Relaxed structures from a DFT study of an adlayer of EtCp on Co(0001)

They can include metastable forms and reference structures, such as a clean host or a free molecule. Learned potentials proposed many of the starting structures, and made any amorphous part.

A slab (C7Co100H9, net moment 163.7 μB), relaxed in rev-vdW-DF2 with the first 50 atoms held:
116
Lattice="12.3913 0 0 -6.1956 10.7311 0 0 0 27.5" pbc="T T F"
Co 0 1.431 6
Co 2.478 1.431 6
Co 4.956 1.431 6
Co 7.435 1.431 6
Co 9.913 1.431 6
Co -1.239 3.577 6
Co 1.239 3.577 6
Co 3.717 3.577 6
Co 6.196 3.577 6
Co 8.674 3.577 6
Co -2.478 5.723 6
Co 0 5.723 6
Co 2.478 5.723 6
Co 4.957 5.723 6
Co 7.435 5.723 6
Co -3.717 7.87 6
Co -1.239 7.87 6
Co 1.239 7.87 6
Co 3.717 7.87 6
Co 6.196 7.87 6
Co -4.957 10.016 6
Co -2.478 10.016 6
Co 0 10.016 6
Co 2.478 10.016 6
Co 4.957 10.016 6
Co 1.239 0.715 8.001
Co 3.717 0.715 8.001
Co 6.196 0.715 8.001
Co 8.674 0.715 8.001
Co 11.152 0.715 8.001
Co 0 2.862 8.001
Co 2.478 2.862 8.001
Co 4.957 2.862 8.001
Co 7.435 2.862 8.001
Co 9.913 2.862 8.001
Co -1.239 5.008 8.001
Co 1.239 5.008 8.001
Co 3.717 5.008 8.001
Co 6.196 5.008 8.001
Co 8.674 5.008 8.001
Co -2.478 7.154 8.001
Co 0 7.154 8.001
Co 2.478 7.154 8.001
Co 4.957 7.154 8.001
Co 7.435 7.154 8.001
Co -3.717 9.3 8.001
Co -1.239 9.3 8.001
Co 1.239 9.3 8.001
Co 3.717 9.3 8.001
Co 6.196 9.3 8.001
Co -0.002 1.437 10.048
Co 2.475 1.432 10.038
Co 4.957 1.428 10.04
Co 7.436 1.428 10.043
Co 9.914 1.43 10.042
Co 1.237 3.593 10.048
Co 3.721 3.573 10.032
Co 6.196 3.575 10.043
Co 8.671 3.574 10.034
Co -2.471 5.722 10.043
Co 2.47 5.719 10.043
Co 4.958 5.725 10.037
Co 7.433 5.725 10.037
Co -3.716 7.867 10.048
Co 6.194 7.871 10.045
Co -4.96 10.017 10.045
Co -2.482 10.016 10.038
Co -0.001 10.012 10.037
Co 2.482 10.015 10.04
Co 4.956 10.016 10.047
Co -1.239 3.594 10.051
Co -0.001 5.725 10.075
Co -1.236 7.861 10.051
Co 1.232 7.857 10.053
Co 3.712 7.867 10.05
Co 1.238 0.713 11.984
Co 3.712 0.722 11.976
Co 6.198 0.721 11.977
Co 8.675 0.716 11.988
Co 11.149 0.713 11.987
Co 0 2.858 11.974
Co 2.491 2.852 11.965
Co 4.962 2.854 11.982
Co 7.431 2.856 11.985
Co 9.902 2.851 11.969
Co 3.749 4.991 11.958
Co 6.196 5.006 11.984
Co 8.644 4.992 11.961
Co -2.499 7.142 11.991
Co 2.494 7.14 11.991
Co -0.004 7.199 12.047
Co 4.96 7.153 11.985
Co 7.429 7.152 11.983
Co -3.727 9.303 11.977
Co -1.251 9.322 11.971
Co 1.253 9.316 11.964
Co 3.719 9.302 11.987
Co 6.193 9.3 11.99
Co -1.269 4.995 12.062
Co 1.277 4.994 12.065
C 0.719 4.686 14.027
C -0.752 4.752 14.029
C 1.22 6.043 13.954
C -1.123 6.154 13.961
C 0.086 6.987 14.038
H -1.275 9.565 14.144
H 2.203 6.326 14.348
H -2.092 6.515 14.324
H 1.27 3.865 14.489
H -1.374 3.994 14.508
H 1.081 8.779 14.68
C 0.203 8.174 14.976
C -1.023 9.064 15.105
H -1.916 8.509 15.427
H -0.842 9.871 15.83
H 0.444 7.764 15.978

A slab (C7Co100H9, net moment 163.7 μB), relaxed in rev-vdW-DF2 with the first 50 atoms held:
116
Lattice="12.3913 0 0 -6.1956 10.7311 0 0 0 27.5" pbc="T T F"
Co 0 1.431 6
Co 2.478 1.431 6
Co 4.956 1.431 6
Co 7.435 1.431 6
Co 9.913 1.431 6
Co -1.239 3.577 6
Co 1.239 3.577 6
Co 3.717 3.577 6
Co 6.196 3.577 6
Co 8.674 3.577 6
Co -2.478 5.723 6
Co 0 5.723 6
Co 2.478 5.723 6
Co 4.957 5.723 6
Co 7.435 5.723 6
Co -3.717 7.87 6
Co -1.239 7.87 6
Co 1.239 7.87 6
Co 3.717 7.87 6
Co 6.196 7.87 6
Co -4.957 10.016 6
Co -2.478 10.016 6
Co 0 10.016 6
Co 2.478 10.016 6
Co 4.957 10.016 6
Co 1.239 0.715 8.001
Co 3.717 0.715 8.001
Co 6.196 0.715 8.001
Co 8.674 0.715 8.001
Co 11.152 0.715 8.001
Co 0 2.862 8.001
Co 2.478 2.862 8.001
Co 4.957 2.862 8.001
Co 7.435 2.862 8.001
Co 9.913 2.862 8.001
Co -1.239 5.008 8.001
Co 1.239 5.008 8.001
Co 3.717 5.008 8.001
Co 6.196 5.008 8.001
Co 8.674 5.008 8.001
Co -2.478 7.154 8.001
Co 0 7.154 8.001
Co 2.478 7.154 8.001
Co 4.957 7.154 8.001
Co 7.435 7.154 8.001
Co -3.717 9.3 8.001
Co -1.239 9.3 8.001
Co 1.239 9.3 8.001
Co 3.717 9.3 8.001
Co 6.196 9.3 8.001
Co 0.001 1.432 10.044
Co 2.479 1.433 10.044
Co 4.957 1.433 10.043
Co 7.436 1.43 10.043
Co 9.915 1.428 10.038
Co -1.238 3.588 10.041
Co 1.24 3.581 10.044
Co 3.718 3.577 10.043
Co 6.194 3.576 10.044
Co 8.672 3.579 10.042
Co -2.476 5.727 10.032
Co 2.477 5.723 10.044
Co 4.956 5.724 10.043
Co 7.436 5.719 10.044
Co -3.708 7.866 10.044
Co 1.224 7.862 10.044
Co 3.716 7.872 10.04
Co 6.192 7.871 10.038
Co -4.956 10.019 10.042
Co -2.474 10.018 10.043
Co -0.001 10.016 10.041
Co 2.482 10.015 10.038
Co 4.958 10.017 10.045
Co -0.016 5.731 10.073
Co -1.248 7.856 10.067
Co 1.242 0.719 11.988
Co 3.72 0.721 11.984
Co 6.196 0.723 11.982
Co 8.675 0.718 11.986
Co 11.155 0.712 11.987
Co 0.001 2.85 11.969
Co 9.908 2.833 11.96
Co 2.481 2.863 11.983
Co 4.956 2.863 11.989
Co 7.43 2.86 11.983
Co -1.252 4.976 12.033
Co 1.243 5.015 11.982
Co 3.721 5.007 11.982
Co 6.191 5.006 11.984
Co 8.663 4.994 11.995
Co -2.511 7.157 12.039
Co 2.501 7.166 11.966
Co 4.956 7.154 11.985
Co 7.409 7.16 11.96
Co -3.724 9.314 11.965
Co -1.221 9.31 11.987
Co 1.266 9.324 11.962
Co 3.725 9.305 11.986
Co 6.193 9.305 11.983
Co 0.041 7.192 12.08
C -2.235 5.783 13.904
C -0.868 5.275 13.994
C 0.026 6.443 14.029
C -2.216 7.246 14.019
C -0.793 7.634 14.002
H 9.297 5.202 14.267
H -0.46 8.591 14.414
H -0.622 4.337 14.497
H 1.021 6.407 14.475
H -4.238 7.607 14.649
H -3.229 9.058 14.595
C -3.225 7.986 14.87
C -2.926 7.838 16.37
H -1.933 8.24 16.618
H -2.95 6.781 16.674
H -3.671 8.383 16.967

A slab (C7Co100H9, net moment 163.7 μB), relaxed in rev-vdW-DF2 with the first 50 atoms held:
116
Lattice="12.3913 0 0 -6.1956 10.7311 0 0 0 27.5" pbc="T T F"
Co 0 1.431 6
Co 2.478 1.431 6
Co 4.956 1.431 6
Co 7.435 1.431 6
Co 9.913 1.431 6
Co -1.239 3.577 6
Co 1.239 3.577 6
Co 3.717 3.577 6
Co 6.196 3.577 6
Co 8.674 3.577 6
Co -2.478 5.723 6
Co 0 5.723 6
Co 2.478 5.723 6
Co 4.957 5.723 6
Co 7.435 5.723 6
Co -3.717 7.87 6
Co -1.239 7.87 6
Co 1.239 7.87 6
Co 3.717 7.87 6
Co 6.196 7.87 6
Co -4.957 10.016 6
Co -2.478 10.016 6
Co 0 10.016 6
Co 2.478 10.016 6
Co 4.957 10.016 6
Co 1.239 0.715 8.001
Co 3.717 0.715 8.001
Co 6.196 0.715 8.001
Co 8.674 0.715 8.001
Co 11.152 0.715 8.001
Co 0 2.862 8.001
Co 2.478 2.862 8.001
Co 4.957 2.862 8.001
Co 7.435 2.862 8.001
Co 9.913 2.862 8.001
Co -1.239 5.008 8.001
Co 1.239 5.008 8.001
Co 3.717 5.008 8.001
Co 6.196 5.008 8.001
Co 8.674 5.008 8.001
Co -2.478 7.154 8.001
Co 0 7.154 8.001
Co 2.478 7.154 8.001
Co 4.957 7.154 8.001
Co 7.435 7.154 8.001
Co -3.717 9.3 8.001
Co -1.239 9.3 8.001
Co 1.239 9.3 8.001
Co 3.717 9.3 8.001
Co 6.196 9.3 8.001
Co -0.001 1.43 10.037
Co 2.48 1.43 10.043
Co 4.959 1.43 10.043
Co 7.437 1.427 10.041
Co 9.914 1.436 10.049
Co -1.239 3.589 10.047
Co 1.244 3.575 10.035
Co 3.72 3.577 10.043
Co 6.197 3.577 10.033
Co 8.68 3.588 10.049
Co 2.476 5.725 10.04
Co 4.952 5.727 10.039
Co 7.442 5.727 10.043
Co -3.715 7.863 10.041
Co -1.251 7.861 10.049
Co 1.235 7.867 10.048
Co 3.716 7.87 10.047
Co -4.96 10.017 10.037
Co -2.477 10.018 10.034
Co 0.002 10.014 10.042
Co 2.479 10.015 10.047
Co 4.955 10.016 10.046
Co -2.476 5.723 10.072
Co -0.015 5.715 10.053
Co 6.198 7.868 10.051
Co 1.24 0.716 11.984
Co 3.72 0.72 11.985
Co 6.195 0.713 11.987
Co 8.674 0.711 11.986
Co 11.155 0.713 11.985
Co 0.028 2.845 11.962
Co 7.427 2.844 11.964
Co 2.487 2.859 11.984
Co 4.954 2.859 11.98
Co 9.932 2.854 11.986
Co 1.256 5 11.968
Co 3.714 5.008 11.984
Co 6.167 5.003 11.958
Co 8.634 4.99 12.028
Co -2.477 7.188 12.045
Co 0.008 7.154 11.973
Co 2.481 7.154 11.986
Co 4.953 7.155 11.985
Co 7.431 7.169 12.001
Co -3.72 9.332 11.96
Co -1.234 9.314 11.969
Co 1.241 9.304 11.988
Co 3.718 9.301 11.99
Co 6.195 9.305 11.984
Co -1.211 4.984 12.086
C -3.517 6.408 13.909
C -2.133 4.516 14.002
C 8.848 4.944 14.013
C -2.141 6.875 14.02
C -1.281 5.681 14.055
H 8.025 7.012 14.261
H -1.831 3.542 14.398
H -0.289 5.684 14.509
H -1.87 7.808 14.518
H 7.786 3.155 14.572
H 6.809 4.628 14.613
C 7.811 4.226 14.848
C 8.091 4.366 16.352
H 9.068 3.935 16.615
H 8.094 5.424 16.655
H 7.319 3.846 16.937

A slab (C7Co100H9, net moment 164 μB), relaxed in rev-vdW-DF2 with the first 50 atoms held:
116
Lattice="12.3913 0 0 -6.1956 10.7311 0 0 0 27.5" pbc="T T F"
Co 0 1.431 6
Co 2.478 1.431 6
Co 4.956 1.431 6
Co 7.435 1.431 6
Co 9.913 1.431 6
Co -1.239 3.577 6
Co 1.239 3.577 6
Co 3.717 3.577 6
Co 6.196 3.577 6
Co 8.674 3.577 6
Co -2.478 5.723 6
Co 0 5.723 6
Co 2.478 5.723 6
Co 4.957 5.723 6
Co 7.435 5.723 6
Co -3.717 7.87 6
Co -1.239 7.87 6
Co 1.239 7.87 6
Co 3.717 7.87 6
Co 6.196 7.87 6
Co -4.957 10.016 6
Co -2.478 10.016 6
Co 0 10.016 6
Co 2.478 10.016 6
Co 4.957 10.016 6
Co 1.239 0.715 8.001
Co 3.717 0.715 8.001
Co 6.196 0.715 8.001
Co 8.674 0.715 8.001
Co 11.152 0.715 8.001
Co 0 2.862 8.001
Co 2.478 2.862 8.001
Co 4.957 2.862 8.001
Co 7.435 2.862 8.001
Co 9.913 2.862 8.001
Co -1.239 5.008 8.001
Co 1.239 5.008 8.001
Co 3.717 5.008 8.001
Co 6.196 5.008 8.001
Co 8.674 5.008 8.001
Co -2.478 7.154 8.001
Co 0 7.154 8.001
Co 2.478 7.154 8.001
Co 4.957 7.154 8.001
Co 7.435 7.154 8.001
Co -3.717 9.3 8.001
Co -1.239 9.3 8.001
Co 1.239 9.3 8.001
Co 3.717 9.3 8.001
Co 6.196 9.3 8.001
Co -0.003 1.427 10.037
Co 2.476 1.432 10.041
Co 4.956 1.433 10.042
Co 7.434 1.433 10.045
Co 9.909 1.431 10.045
Co -1.242 3.586 10.037
Co 1.24 3.582 10.042
Co 3.718 3.578 10.044
Co 6.195 3.578 10.044
Co 8.671 3.582 10.046
Co -0.004 5.73 10.032
Co 2.475 5.721 10.045
Co 4.955 5.725 10.043
Co 7.437 5.722 10.045
Co -3.701 7.86 10.049
Co 1.224 7.867 10.046
Co 3.715 7.872 10.039
Co 6.193 7.872 10.037
Co -4.961 10.015 10.038
Co -2.48 10.017 10.038
Co -0.002 10.018 10.04
Co 2.476 10.017 10.045
Co 4.952 10.017 10.046
Co -2.463 5.727 10.07
Co -1.241 7.853 10.078
Co 1.237 0.718 11.983
Co 3.716 0.726 11.976
Co 6.194 0.724 11.983
Co 8.668 0.718 11.991
Co 11.147 0.712 11.987
Co 0.004 2.832 11.958
Co 9.907 2.849 11.968
Co 2.481 2.861 11.982
Co 4.955 2.864 11.989
Co 7.43 2.866 11.986
Co -1.222 4.967 12.017
Co 1.25 5.001 11.992
Co 3.719 5.008 11.983
Co 6.188 5.008 11.982
Co 8.664 5.024 11.995
Co 0.017 7.158 12.05
Co 2.494 7.165 11.966
Co 4.949 7.155 11.985
Co 7.399 7.168 11.963
Co -3.742 9.321 11.961
Co -1.243 9.313 11.971
Co 1.243 9.312 11.972
Co 3.714 9.304 11.988
Co 6.184 9.306 11.984
Co -2.532 7.184 12.107
C -0.262 5.803 13.909
C -1.567 5.15 13.981
C -2.578 6.216 14.027
C -0.463 7.246 14.017
C -1.915 7.498 14.097
H 0.655 5.314 14.261
H 8.814 6.051 14.441
H -1.715 4.185 14.469
H 0.255 7.893 14.528
H -1.958 9.608 14.545
H -3.535 8.815 14.625
C -2.466 8.679 14.865
C -2.291 8.494 16.38
H -1.229 8.383 16.646
H -2.825 7.598 16.73
H -2.688 9.364 16.922

A slab (C7Co100H9, net moment 163.7 μB), relaxed in rev-vdW-DF2 with the first 50 atoms held:
116
Lattice="12.3913 0 0 -6.1956 10.7311 0 0 0 27.5" pbc="T T F"
Co 0 1.431 6
Co 2.478 1.431 6
Co 4.956 1.431 6
Co 7.435 1.431 6
Co 9.913 1.431 6
Co -1.239 3.577 6
Co 1.239 3.577 6
Co 3.717 3.577 6
Co 6.196 3.577 6
Co 8.674 3.577 6
Co -2.478 5.723 6
Co 0 5.723 6
Co 2.478 5.723 6
Co 4.957 5.723 6
Co 7.435 5.723 6
Co -3.717 7.87 6
Co -1.239 7.87 6
Co 1.239 7.87 6
Co 3.717 7.87 6
Co 6.196 7.87 6
Co -4.957 10.016 6
Co -2.478 10.016 6
Co 0 10.016 6
Co 2.478 10.016 6
Co 4.957 10.016 6
Co 1.239 0.715 8.001
Co 3.717 0.715 8.001
Co 6.196 0.715 8.001
Co 8.674 0.715 8.001
Co 11.152 0.715 8.001
Co 0 2.862 8.001
Co 2.478 2.862 8.001
Co 4.957 2.862 8.001
Co 7.435 2.862 8.001
Co 9.913 2.862 8.001
Co -1.239 5.008 8.001
Co 1.239 5.008 8.001
Co 3.717 5.008 8.001
Co 6.196 5.008 8.001
Co 8.674 5.008 8.001
Co -2.478 7.154 8.001
Co 0 7.154 8.001
Co 2.478 7.154 8.001
Co 4.957 7.154 8.001
Co 7.435 7.154 8.001
Co -3.717 9.3 8.001
Co -1.239 9.3 8.001
Co 1.239 9.3 8.001
Co 3.717 9.3 8.001
Co 6.196 9.3 8.001
Co 0 1.436 10.048
Co 2.475 1.432 10.04
Co 4.957 1.429 10.043
Co 7.436 1.429 10.043
Co 9.915 1.429 10.042
Co -1.238 3.591 10.048
Co 3.721 3.574 10.035
Co 6.197 3.575 10.043
Co 8.673 3.575 10.034
Co -2.472 5.725 10.041
Co 2.467 5.716 10.048
Co 4.956 5.725 10.038
Co 7.432 5.726 10.037
Co -1.239 7.861 10.044
Co 1.232 7.858 10.049
Co 3.713 7.867 10.049
Co 6.194 7.871 10.046
Co -4.958 10.016 10.047
Co -2.484 10.018 10.039
Co 0 10.014 10.033
Co 2.482 10.015 10.042
Co 4.957 10.015 10.047
Co 1.238 3.594 10.053
Co 0.002 5.721 10.072
Co -3.715 7.868 10.051
Co 1.24 0.713 11.986
Co 3.715 0.718 11.984
Co 6.196 0.719 11.981
Co 8.675 0.716 11.987
Co 11.15 0.712 11.988
Co 9.903 2.85 11.969
Co 0.004 2.855 11.974
Co 2.493 2.851 11.968
Co 4.962 2.856 11.984
Co 7.431 2.856 11.985
Co -1.271 4.99 12.041
Co 3.744 4.992 11.963
Co 6.194 5.007 11.984
Co 8.643 4.994 11.959
Co 2.493 7.142 11.984
Co -2.493 7.15 12.002
Co -0.005 7.196 12.029
Co 4.959 7.153 11.985
Co 7.43 7.153 11.984
Co -3.721 9.303 11.985
Co -1.249 9.327 11.959
Co 1.25 9.315 11.964
Co 3.721 9.302 11.987
Co 6.196 9.299 11.99
Co 1.272 4.995 12.089
C -1.122 6.281 13.904
C -0.853 4.853 14.016
C 1.205 6.005 14.009
C 0.139 7.024 14.014
C 0.609 4.691 14.055
H -2.067 6.723 14.255
H 2.2 6.221 14.411
H 1.093 3.824 14.506
H -1.533 4.159 14.513
H 1.171 8.827 14.584
H -0.592 8.954 14.611
C 0.249 8.278 14.852
C 0.251 7.965 16.356
H 1.104 7.324 16.627
H -0.672 7.443 16.651
H 0.322 8.891 16.943

A slab (C14Co100H18, net moment 161.9 μB), relaxed in rev-vdW-DF2 with the first 50 atoms held:
132
Lattice="12.3913 0 0 -6.1956 10.7311 0 0 0 27.5" pbc="T T F"
Co 0 1.431 6
Co 2.478 1.431 6
Co 4.956 1.431 6
Co 7.435 1.431 6
Co 9.913 1.431 6
Co -1.239 3.577 6
Co 1.239 3.577 6
Co 3.717 3.577 6
Co 6.196 3.577 6
Co 8.674 3.577 6
Co -2.478 5.723 6
Co 0 5.723 6
Co 2.478 5.723 6
Co 4.957 5.723 6
Co 7.435 5.723 6
Co -3.717 7.87 6
Co -1.239 7.87 6
Co 1.239 7.87 6
Co 3.717 7.87 6
Co 6.196 7.87 6
Co -4.957 10.016 6
Co -2.478 10.016 6
Co 0 10.016 6
Co 2.478 10.016 6
Co 4.957 10.016 6
Co 1.239 0.715 8.001
Co 3.717 0.715 8.001
Co 6.196 0.715 8.001
Co 8.674 0.715 8.001
Co 11.152 0.715 8.001
Co 0 2.862 8.001
Co 2.478 2.862 8.001
Co 4.957 2.862 8.001
Co 7.435 2.862 8.001
Co 9.913 2.862 8.001
Co -1.239 5.008 8.001
Co 1.239 5.008 8.001
Co 3.717 5.008 8.001
Co 6.196 5.008 8.001
Co 8.674 5.008 8.001
Co -2.478 7.154 8.001
Co 0 7.154 8.001
Co 2.478 7.154 8.001
Co 4.957 7.154 8.001
Co 7.435 7.154 8.001
Co -3.717 9.3 8.001
Co -1.239 9.3 8.001
Co 1.239 9.3 8.001
Co 3.717 9.3 8.001
Co 6.196 9.3 8.001
Co 0 1.436 10.044
Co 2.473 1.427 10.024
Co 4.959 1.445 10.045
Co 7.436 1.442 10.042
Co 9.92 1.426 10.025
Co -1.234 3.595 10.04
Co 1.236 3.595 10.038
Co 3.731 3.569 10.028
Co 8.663 3.569 10.026
Co -2.475 5.718 10.046
Co 2.472 5.715 10.043
Co 4.964 5.715 10.037
Co 7.424 5.714 10.041
Co -3.712 7.867 10.042
Co -1.235 7.86 10.049
Co 1.229 7.859 10.048
Co 3.71 7.868 10.04
Co 6.195 7.868 10.035
Co -4.957 10.013 10.042
Co -2.481 10.015 10.032
Co -0.001 10.021 10.037
Co 2.482 10.015 10.032
Co 4.959 10.013 10.042
Co 6.197 3.574 10.076
Co 0 5.726 10.076
Co 2.463 2.833 11.936
Co 9.938 2.833 11.935
Co 3.731 4.983 11.947
Co 1.236 0.706 11.981
Co 3.701 0.707 11.958
Co 6.201 0.72 11.964
Co 8.692 0.701 11.962
Co 11.158 0.704 11.981
Co 0.004 2.856 11.97
Co 8.658 4.981 11.952
Co -2.496 7.146 11.987
Co 2.487 7.146 11.973
Co 4.953 7.168 11.962
Co 7.441 7.166 11.961
Co -3.724 9.302 11.979
Co -1.25 9.319 11.963
Co 1.256 9.314 11.957
Co 3.72 9.303 11.979
Co 6.197 9.301 11.982
Co 4.925 2.845 12.07
Co 7.48 2.842 12.061
Co -1.266 4.997 12.056
Co 1.273 4.995 12.065
Co 6.194 5.043 12.051
Co -0.004 7.201 12.052
C 7.418 3.818 13.949
C 5.465 2.496 14.028
C 6.938 2.45 14.012
C 5.073 3.89 13.985
C 0.691 4.639 14.021
C -0.78 4.725 14.021
C 6.27 4.747 14.042
C 1.21 5.99 13.961
C -1.132 6.132 13.959
C 0.089 6.951 14.039
H 4.798 7.224 14.237
H -1.208 9.56 14.178
H -2.095 6.51 14.321
H 8.392 4.112 14.355
H 4.106 4.235 14.364
H 2.191 6.265 14.363
H 7.504 1.634 14.466
H 4.857 1.718 14.492
H 1.225 3.802 14.476
H -1.406 3.968 14.498
H 7.223 6.563 14.679
H 1.117 8.707 14.717
C 6.383 5.92 15.001
C 0.223 8.119 15
C -0.982 9.039 15.133
C 5.133 6.767 15.191
H -1.893 8.5 15.432
H 4.294 6.176 15.592
H 5.326 7.596 15.887
H -0.789 9.821 15.884
H 6.676 5.504 15.988
H 0.446 7.688 15.998

A slab (C14Co100H18, net moment 161.9 μB), relaxed in rev-vdW-DF2 with the first 50 atoms held:
132
Lattice="12.3913 0 0 -6.1956 10.7311 0 0 0 27.5" pbc="T T F"
Co 0 1.431 6
Co 2.478 1.431 6
Co 4.956 1.431 6
Co 7.435 1.431 6
Co 9.913 1.431 6
Co -1.239 3.577 6
Co 1.239 3.577 6
Co 3.717 3.577 6
Co 6.196 3.577 6
Co 8.674 3.577 6
Co -2.478 5.723 6
Co 0 5.723 6
Co 2.478 5.723 6
Co 4.957 5.723 6
Co 7.435 5.723 6
Co -3.717 7.87 6
Co -1.239 7.87 6
Co 1.239 7.87 6
Co 3.717 7.87 6
Co 6.196 7.87 6
Co -4.957 10.016 6
Co -2.478 10.016 6
Co 0 10.016 6
Co 2.478 10.016 6
Co 4.957 10.016 6
Co 1.239 0.715 8.001
Co 3.717 0.715 8.001
Co 6.196 0.715 8.001
Co 8.674 0.715 8.001
Co 11.152 0.715 8.001
Co 0 2.862 8.001
Co 2.478 2.862 8.001
Co 4.957 2.862 8.001
Co 7.435 2.862 8.001
Co 9.913 2.862 8.001
Co -1.239 5.008 8.001
Co 1.239 5.008 8.001
Co 3.717 5.008 8.001
Co 6.196 5.008 8.001
Co 8.674 5.008 8.001
Co -2.478 7.154 8.001
Co 0 7.154 8.001
Co 2.478 7.154 8.001
Co 4.957 7.154 8.001
Co 7.435 7.154 8.001
Co -3.717 9.3 8.001
Co -1.239 9.3 8.001
Co 1.239 9.3 8.001
Co 3.717 9.3 8.001
Co 6.196 9.3 8.001
Co 0.004 1.429 10.042
Co 2.478 1.429 10.043
Co 4.953 1.431 10.036
Co 7.432 1.446 10.024
Co 9.921 1.434 10.03
Co -1.238 3.571 10.035
Co 1.239 3.579 10.044
Co 3.717 3.571 10.037
Co -2.494 5.714 10.029
Co 0.001 5.738 10.044
Co 2.474 5.736 10.045
Co 4.967 5.712 10.033
Co 7.432 5.714 10.037
Co -3.723 7.872 10.032
Co -1.225 7.864 10.042
Co 3.704 7.869 10.036
Co 6.199 7.873 10.032
Co -4.957 10.018 10.043
Co -2.473 10.011 10.046
Co 0.007 10.004 10.037
Co 2.476 10.004 10.024
Co 4.953 10.012 10.047
Co 6.209 3.586 10.072
Co 8.666 3.589 10.056
Co 1.235 7.864 10.068
Co 6.182 0.703 11.939
Co 8.691 0.709 11.919
Co -1.247 4.994 11.94
Co 3.706 4.997 11.943
Co -2.492 7.158 11.937
Co 4.959 7.162 11.933
Co 1.238 0.713 11.99
Co 3.709 0.714 11.98
Co 11.16 0.715 11.977
Co 9.915 2.843 11.987
Co -0.002 2.853 11.982
Co 2.474 2.853 11.982
Co 4.955 2.857 11.98
Co 1.221 4.992 11.97
Co 8.688 5.027 12.034
Co 2.497 7.136 12.043
Co 7.425 7.169 11.983
Co -3.724 9.303 11.98
Co -1.252 9.291 11.98
Co 1.243 9.336 12.013
Co 3.725 9.307 11.998
Co 6.197 9.303 11.98
Co 7.453 2.796 12.06
Co 6.174 5.027 12.053
Co -0.034 7.133 12.095
C 7.255 5.406 13.935
C 2.275 8.563 13.881
C 6.88 3.078 14.01
C 8.309 3.307 13.966
C 6.212 4.391 13.995
C 8.572 4.756 14.014
C 0.718 6.81 14.041
C 2.165 7.106 14.025
C -0.019 8.051 14.031
C 0.945 9.159 13.983
H 3.173 9.095 14.228
H 7.11 6.424 14.318
H 9.038 2.588 14.356
H 6.422 2.2 14.471
H 5.254 4.554 14.492
H 0.331 5.888 14.482
H -1.018 8.168 14.456
H 0.761 10.115 14.479
H -1.762 4.822 14.618
H 4.161 6.647 14.65
H 3.057 5.258 14.658
H -2.588 6.391 14.654
C -2.715 5.318 14.882
C 3.13 6.335 14.897
C 9.391 5.131 16.38
C 2.863 6.555 16.394
H 9.289 4.065 16.632
H 8.459 5.638 16.67
H 1.85 6.223 16.667
H 2.954 7.619 16.656
H -2.182 5.548 16.987
H 3.582 5.99 17.005

A slab (C14Co100H18, net moment 161.9 μB), relaxed in rev-vdW-DF2 with the first 50 atoms held:
132
Lattice="12.3913 0 0 -6.1956 10.7311 0 0 0 27.5" pbc="T T F"
Co 0 1.431 6
Co 2.478 1.431 6
Co 4.956 1.431 6
Co 7.435 1.431 6
Co 9.913 1.431 6
Co -1.239 3.577 6
Co 1.239 3.577 6
Co 3.717 3.577 6
Co 6.196 3.577 6
Co 8.674 3.577 6
Co -2.478 5.723 6
Co 0 5.723 6
Co 2.478 5.723 6
Co 4.957 5.723 6
Co 7.435 5.723 6
Co -3.717 7.87 6
Co -1.239 7.87 6
Co 1.239 7.87 6
Co 3.717 7.87 6
Co 6.196 7.87 6
Co -4.957 10.016 6
Co -2.478 10.016 6
Co 0 10.016 6
Co 2.478 10.016 6
Co 4.957 10.016 6
Co 1.239 0.715 8.001
Co 3.717 0.715 8.001
Co 6.196 0.715 8.001
Co 8.674 0.715 8.001
Co 11.152 0.715 8.001
Co 0 2.862 8.001
Co 2.478 2.862 8.001
Co 4.957 2.862 8.001
Co 7.435 2.862 8.001
Co 9.913 2.862 8.001
Co -1.239 5.008 8.001
Co 1.239 5.008 8.001
Co 3.717 5.008 8.001
Co 6.196 5.008 8.001
Co 8.674 5.008 8.001
Co -2.478 7.154 8.001
Co 0 7.154 8.001
Co 2.478 7.154 8.001
Co 4.957 7.154 8.001
Co 7.435 7.154 8.001
Co -3.717 9.3 8.001
Co -1.239 9.3 8.001
Co 1.239 9.3 8.001
Co 3.717 9.3 8.001
Co 6.196 9.3 8.001
Co 0 1.437 10.044
Co 2.473 1.427 10.024
Co 4.959 1.444 10.044
Co 7.436 1.442 10.043
Co 9.92 1.426 10.024
Co -1.236 3.596 10.041
Co 1.235 3.594 10.036
Co 3.73 3.57 10.026
Co 8.661 3.568 10.028
Co -2.473 5.716 10.048
Co 2.474 5.718 10.04
Co 4.965 5.716 10.037
Co 7.425 5.713 10.041
Co -3.712 7.867 10.04
Co -1.233 7.86 10.049
Co 1.233 7.859 10.046
Co 3.711 7.868 10.041
Co 6.195 7.868 10.035
Co -4.957 10.014 10.041
Co -2.48 10.014 10.032
Co 0 10.02 10.038
Co 2.482 10.015 10.031
Co 4.959 10.013 10.042
Co 6.197 3.575 10.076
Co -0.002 5.726 10.076
Co 2.458 2.835 11.935
Co 9.933 2.833 11.936
Co 3.736 4.983 11.947
Co 1.235 0.707 11.981
Co 3.702 0.707 11.957
Co 6.203 0.72 11.966
Co 8.694 0.701 11.962
Co 11.157 0.705 11.981
Co -0.001 2.857 11.971
Co 1.273 4.995 12.046
Co 8.66 4.982 11.951
Co -2.495 7.145 11.979
Co 2.488 7.146 11.979
Co -0.001 7.202 12.049
Co 4.954 7.17 11.962
Co 7.442 7.165 11.96
Co -3.726 9.302 11.977
Co -1.251 9.315 11.964
Co 1.255 9.316 11.958
Co 3.719 9.304 11.98
Co 6.197 9.302 11.982
Co 4.923 2.845 12.06
Co 7.478 2.842 12.068
Co -1.267 4.999 12.077
Co 6.197 5.042 12.053
C 1.198 6.065 13.919
C 6.891 2.431 14.016
C 5.421 2.521 14.02
C 7.415 3.781 13.967
C 5.074 3.93 13.967
C -0.685 4.65 14.036
C 0.788 4.674 14.006
C 6.297 4.746 14.043
C -1.148 6.02 13.998
C 0.008 6.935 14.036
H 4.861 7.245 14.237
H -1.329 9.541 14.167
H 4.115 4.306 14.338
H 2.164 6.417 14.303
H 8.395 4.042 14.382
H -2.126 6.322 14.387
H 7.428 1.593 14.465
H 4.786 1.767 14.49
H -1.246 3.833 14.494
H 1.391 3.891 14.474
H 7.279 6.553 14.67
H 0.971 8.705 14.763
C 6.432 5.921 14.998
C 0.083 8.095 15.012
C -1.145 8.989 15.114
C 5.194 6.786 15.191
H -2.061 8.424 15.341
H 4.349 6.209 15.598
H 5.402 7.614 15.883
H -1.009 9.746 15.902
H 6.724 5.505 15.985
H 0.281 7.657 16.013
